Relaxed structures: KNbO3/La0.5Y0.5ScO3 on KTaO3(001)

Each layer is strained to the substrate's lattice, and an alloy is one ordered cell. In a superlattice, the layers' middles were held while the interfaces relaxed.

A superlattice of the two layers (K11La7Nb11O72Sc13Y6), relaxed in r2SCAN:
120
Lattice="5.643 0 0 0 5.643 0 0 0 48.0889" pbc="T T T"
Nb 5.567 0.009 0.033
O 4.019 1.095 0.048
O 4.54 3.996 0.043
O 0.151 0.014 1.944
K 0.009 2.764 2.035
O 2.732 2.835 2.064
K 2.83 5.567 2.051
O 1.414 1.415 4.047
O 4.251 1.42 3.969
Nb 2.825 2.689 3.958
O 1.412 4.256 4.043
O 4.256 4.263 3.966
Nb 0.021 5.523 4.048
O 5.63 0.002 5.996
K 0.002 2.79 6.015
O 2.841 2.833 6.023
K 2.831 5.613 6.017
Nb 0 0 7.997
O 1.411 1.411 7.997
O 4.232 1.411 7.997
Nb 2.821 2.821 7.997
O 1.411 4.232 7.997
O 4.232 4.232 7.997
O 0 0 9.996
K 2.822 0 9.996
K 0 2.822 9.996
O 2.821 2.822 9.996
Nb 0 0 11.996
O 1.411 1.411 11.996
O 4.232 1.411 11.996
Nb 2.821 2.821 11.996
O 1.411 4.232 11.996
O 4.232 4.232 11.996
O 0 0 13.995
K 2.821 0 13.995
K 0 2.821 13.995
O 2.822 2.821 13.995
Nb 0.001 0.117 15.988
O 1.409 1.379 15.965
O 4.233 1.382 16.012
Nb 2.81 2.939 15.988
O 1.403 4.199 15.968
O 4.225 4.202 16.014
K 2.808 0.059 17.953
O 2.735 2.795 17.981
K 5.642 2.875 17.966
O 0.068 5.625 17.985
O 4.192 1.364 19.872
O 4.25 4.212 19.859
Nb 5.606 0.12 19.99
Nb 2.842 2.964 19.987
O 1.421 1.378 20.144
O 1.476 4.294 20.145
O 3.066 2.738 21.878
O 5.313 5.593 21.902
La 2.79 0.226 22.11
K 0.032 2.911 22.06
O 1.369 1.486 23.665
O 1.842 4.538 23.697
Sc 2.817 2.797 24.077
Sc 0.092 5.572 24.06
O 4.086 1.15 24.341
O 4.558 3.92 24.577
Y 5.567 2.514 26.048
O 2.131 2.972 26.041
La 2.906 5.409 25.976
O 0.56 0.276 26.053
O 4.55 3.915 27.523
O 3.989 1.158 27.559
Sc 2.837 2.831 28.032
Sc 0.01 5.633 28.034
O 1.118 1.72 28.543
O 1.683 4.493 28.484
La 2.772 0.261 30.029
O 3.54 2.655 30.033
Y 0.1 3.108 30.021
O 5.083 5.327 30.035
O 1.105 1.725 31.507
O 1.682 4.504 31.593
Sc 0 0 32.029
Sc 2.821 2.821 32.029
O 3.961 1.139 32.466
O 4.538 3.918 32.551
O 0.556 0.317 34.037
Y 5.551 2.536 34.037
O 2.112 2.981 34.037
La 2.873 5.383 34.037
O 4.538 3.918 35.522
O 3.961 1.139 35.608
Sc 0 0 36.044
Sc 2.821 2.821 36.044
O 1.682 4.504 36.481
O 1.105 1.725 36.566
La 2.77 0.26 38.052
O 3.531 2.662 38.052
Y 0.092 3.107 38.052
O 5.087 5.326 38.052
O 1.105 1.725 39.527
O 1.675 4.507 39.621
Sc 5.637 0.009 40.048
Sc 2.816 2.824 40.048
O 3.96 1.151 40.494
O 4.526 3.931 40.586
O 0.547 0.336 42.049
O 2.096 2.981 42.045
Y 5.534 2.549 42.061
La 2.862 5.384 42.053
O 3.931 1.133 43.639
O 4.538 3.914 43.576
Sc 0.002 0.017 44.034
Sc 2.777 2.821 44.046
O 1.696 4.545 44.435
O 1.065 1.754 44.588
La 2.767 0.234 46.046
O 3.431 2.694 46.028
O 5.161 5.396 46.042
Y 0.003 3.115 46.084
O 1.132 1.554 47.59
O 1.523 4.407 47.613
Sc 2.849 2.859 48.063
